Relaxed surfaces of K2BaTa2O7 (I4/mmm)

Miller indices refer to the conventional cell with roughly a = 4.0 Å, c = 21.9 Å. A slab's termination, or an adsorbate's site, needn't be the most stable one. Unless it was free, the lattice is the bulk crystal's, which may come from another functional.

A (001) slab (1 Ba, 2 K, 7 O and 2 Ta atoms), relaxed in r2SCAN:
12
Lattice="4.0114 0 0 0 4.0114 0 0 0 24.2871" pbc="T T F"
K 0 0 7.917
O 2.006 2.006 8.125
Ta 2.006 2.006 9.962
O 2.006 0 10.126
O 0 2.006 10.126
Ba 0 0 12.144
O 2.006 2.006 12.144
O 2.006 0 14.161
O 0 2.006 14.161
Ta 2.006 2.006 14.325
O 2.006 2.006 16.162
K 0 0 16.37
